Relaxed structures: P42/mnm RuO2(100) on P42/nmc HfO2(100)

4 cells of RuO2(100) on 3 of HfO2(100), with [001] along [011]; the film is strained by +1.1% and −2.0% in the plane and +0.5% along its normal. The learned potential PET-MAD placed the film on the substrate, for up to three pairs of terminations. DFT then relaxed up to 6 Å on each side of the interface, with the rest of the substrate held and the rest of the film rigid, and the same atoms of each slab alone.

The interface (33 Hf, 114 O and 24 Ru atoms), relaxed in r2SCAN+rVV10:
171
Lattice="3.5642 5.1523 0 -7.1284 5.1523 0 0 0 46.08" pbc="T T F"
O -5.347 6.063 6.689
O -1.782 6.063 6.689
O 1.782 6.063 6.689
O -1.783 3.343 6.755
O 1.781 3.343 6.755
O -1.783 8.495 6.755
Hf -0.001 2.046 7.029
Hf -3.565 7.199 7.029
Hf -0.001 7.199 7.029
Hf -5.346 4.676 8.294
Hf -1.782 4.676 8.294
Hf 1.782 4.676 8.294
O 0.001 0.693 8.541
O -3.563 5.846 8.541
O 0.001 5.846 8.541
O -3.565 3.313 8.588
O -0.001 3.313 8.588
O -3.565 8.465 8.588
O -5.348 4.135 10.354
O -1.784 4.135 10.354
O 1.78 4.135 10.354
O -1.782 1.568 10.51
Hf 0.002 2.522 10.521
O -5.346 6.72 10.51
O -1.782 6.72 10.51
Hf -3.562 7.675 10.521
Hf 0.002 7.675 10.521
O 0 1.038 12.194
O -3.564 3.615 12.194
O 0 3.614 12.194
Hf -5.346 5.152 12.194
Hf -1.782 5.152 12.194
Hf 1.782 5.152 12.194
O -3.564 6.191 12.194
O 0 6.191 12.194
O -3.564 8.767 12.194
O -1.782 1.538 13.976
Hf -3.564 2.576 13.976
Hf 0 2.576 13.976
O -5.346 4.114 13.976
O -1.782 4.114 13.976
O 1.782 4.114 13.976
O -5.346 6.69 13.976
O -1.782 6.69 13.976
Hf -3.564 7.728 13.976
O 0 1.038 15.758
O -3.564 3.615 15.758
O 0 3.614 15.758
Hf -5.346 5.152 15.758
Hf -1.782 5.152 15.758
Hf 1.782 5.152 15.758
O -3.564 6.191 15.758
O 0 6.191 15.758
O -3.564 8.767 15.758
O -1.782 1.538 17.54
Hf -3.564 2.576 17.54
Hf 0 2.576 17.54
O -5.346 4.114 17.54
O -1.782 4.114 17.54
O 1.782 4.114 17.54
O -5.346 6.69 17.54
O -1.782 6.69 17.54
Hf -3.564 7.728 17.54
O 0 1.038 19.322
O -3.564 3.615 19.322
O 0 3.614 19.322
Hf -5.346 5.152 19.322
Hf -1.782 5.152 19.322
Hf 1.782 5.152 19.322
O -3.564 6.191 19.322
O 0 6.191 19.322
O -3.564 8.767 19.322
O -5.436 6.794 20.86
O -1.882 4.083 21.024
Hf -3.673 7.639 21.046
Hf -3.575 2.63 21.108
Hf -0.022 2.632 21.148
O -1.771 6.672 21.14
O -1.747 1.525 21.176
O 1.727 4.134 21.198
O -4.984 4.238 21.183
O -3.742 6.207 22.678
O -3.161 8.724 22.743
Hf -1.81 5.147 22.773
Hf 1.884 5.263 22.942
O 0.027 6.134 22.901
O 0.231 0.954 22.993
O -0.596 3.468 23.04
O -3.458 3.614 23.227
Hf -5.189 4.874 23.25
O 1.772 3.495 23.899
O -1.944 6.357 24.394
Hf -3.544 7.655 24.4
O -1.778 1.419 24.696
Hf 0.234 2.271 24.656
Hf -0.151 7.348 24.75
O -4.911 6.263 24.956
O -1.954 8.843 25.12
O -0.103 3.757 25.88
O -4.422 8.536 26.24
O -2.733 3.44 26.309
O 0.391 1.079 26.471
O -0.754 6.184 26.452
Ru -4.92 6.842 27.112
Ru -3 9.492 27.11
Ru -1.112 4.385 27.248
Ru 0.658 6.994 27.444
O -4.921 5.059 27.94
O -3.116 7.612 27.894
O -1.269 2.623 28.145
O 0.451 5.135 28.174
O 1.404 2.495 28.64
O 3.153 5.046 28.607
O -2.263 5.125 28.581
O -0.493 7.729 28.654
Ru -3.868 4.36 29.444
Ru -2.128 6.926 29.415
Ru -0.208 1.719 29.469
Ru 1.58 4.278 29.481
O -3.696 6.139 30.292
O 1.737 6.094 30.336
O -1.913 8.706 30.295
O -0.035 3.5 30.363
O -2.767 3.55 30.82
O -0.997 6.117 30.805
O -6.302 6.087 30.867
O -4.515 8.663 30.876
Ru -1.174 4.335 31.691
Ru -4.734 6.902 31.739
Ru 0.607 6.909 31.689
Ru -2.945 9.476 31.73
O -1.38 2.561 32.606
O -4.944 5.137 32.606
O 0.402 5.137 32.606
O -3.162 7.713 32.606
O 1.291 2.568 33.045
O -2.273 5.144 33.045
O 3.073 5.144 33.045
O -0.491 7.72 33.045
Ru -0.266 1.738 33.951
Ru -3.831 4.314 33.951
Ru 1.516 4.314 33.951
Ru -2.048 6.89 33.951
O -0.06 3.509 34.824
O -3.624 6.085 34.824
O 1.722 6.085 34.824
O -1.842 8.661 34.824
O -2.733 3.508 35.328
O -6.297 6.085 35.328
O -0.951 6.085 35.328
O -4.515 8.661 35.328
Ru -1.147 4.308 36.209
Ru -4.711 6.884 36.209
Ru 0.636 6.884 36.209
Ru -2.929 9.46 36.209
O -1.34 2.528 37.077
O -4.904 5.104 37.077
O 0.442 5.104 37.077
O -3.122 7.68 37.077
O 1.353 2.511 37.617
O -2.211 5.087 37.617
O 3.135 5.087 37.617
O -0.429 7.663 37.617
Ru -0.322 1.778 38.468
Ru -3.886 4.354 38.468
Ru 1.461 4.354 38.468
Ru -2.104 6.93 38.468
O 0.102 3.391 39.383
O -3.462 5.967 39.383
O 1.884 5.967 39.383
O -1.68 8.543 39.383

The strained slab of P42/mnm RuO2(100) alone (48 O and 24 Ru atoms), relaxed in r2SCAN+rVV10:
72
Lattice="3.5642 5.1523 0 -7.1284 5.1523 0 0 0 26.88" pbc="T T F"
O -2.554 3.405 6.869
O -6.118 5.981 6.869
O -0.772 5.981 6.869
O -4.336 8.557 6.869
Ru -1.224 4.386 7.807
Ru -4.788 6.962 7.807
Ru 0.558 6.962 7.807
Ru -3.006 9.538 7.807
O -1.332 2.538 8.661
O -4.896 5.113 8.66
O 0.45 5.114 8.661
O -3.114 7.69 8.66
O 1.322 2.562 9.202
O -2.242 5.138 9.202
O 3.104 5.138 9.202
O -0.46 7.715 9.202
Ru -0.266 1.764 10.065
Ru -3.831 4.34 10.065
Ru 1.516 4.34 10.065
Ru -2.048 6.916 10.065
O -0.082 3.549 10.936
O -3.646 6.125 10.936
O 1.7 6.125 10.936
O -1.864 8.701 10.936
O -2.756 3.55 11.449
O -6.32 6.126 11.45
O -0.974 6.126 11.45
O -4.538 8.702 11.45
Ru -1.176 4.354 12.324
Ru -4.74 6.93 12.324
Ru 0.606 6.93 12.324
Ru -2.958 9.506 12.324
O -1.385 2.584 13.216
O -4.949 5.16 13.216
O 0.397 5.16 13.216
O -3.167 7.737 13.216
O 1.286 2.591 13.655
O -2.278 5.167 13.655
O 3.068 5.167 13.655
O -0.496 7.744 13.655
Ru -0.271 1.761 14.562
Ru -3.835 4.337 14.562
Ru 1.511 4.337 14.562
Ru -2.053 6.913 14.562
O -0.065 3.532 15.435
O -3.629 6.108 15.435
O 1.717 6.108 15.435
O -1.847 8.684 15.435
O -2.737 3.532 15.939
O -6.302 6.108 15.939
O -0.955 6.108 15.939
O -4.52 8.684 15.939
Ru -1.151 4.331 16.819
Ru -4.716 6.907 16.819
Ru 0.631 6.907 16.819
Ru -2.934 9.483 16.819
O -1.345 2.551 17.688
O -4.909 5.128 17.688
O 0.437 5.128 17.688
O -3.127 7.704 17.688
O 1.348 2.534 18.228
O -2.216 5.11 18.228
O 3.13 5.11 18.228
O -0.434 7.686 18.228
Ru -0.326 1.801 19.079
Ru -3.891 4.377 19.079
Ru 1.456 4.377 19.079
Ru -2.109 6.953 19.079
O 0.097 3.414 19.994
O -3.467 5.99 19.994
O 1.879 5.99 19.994
O -1.685 8.566 19.994
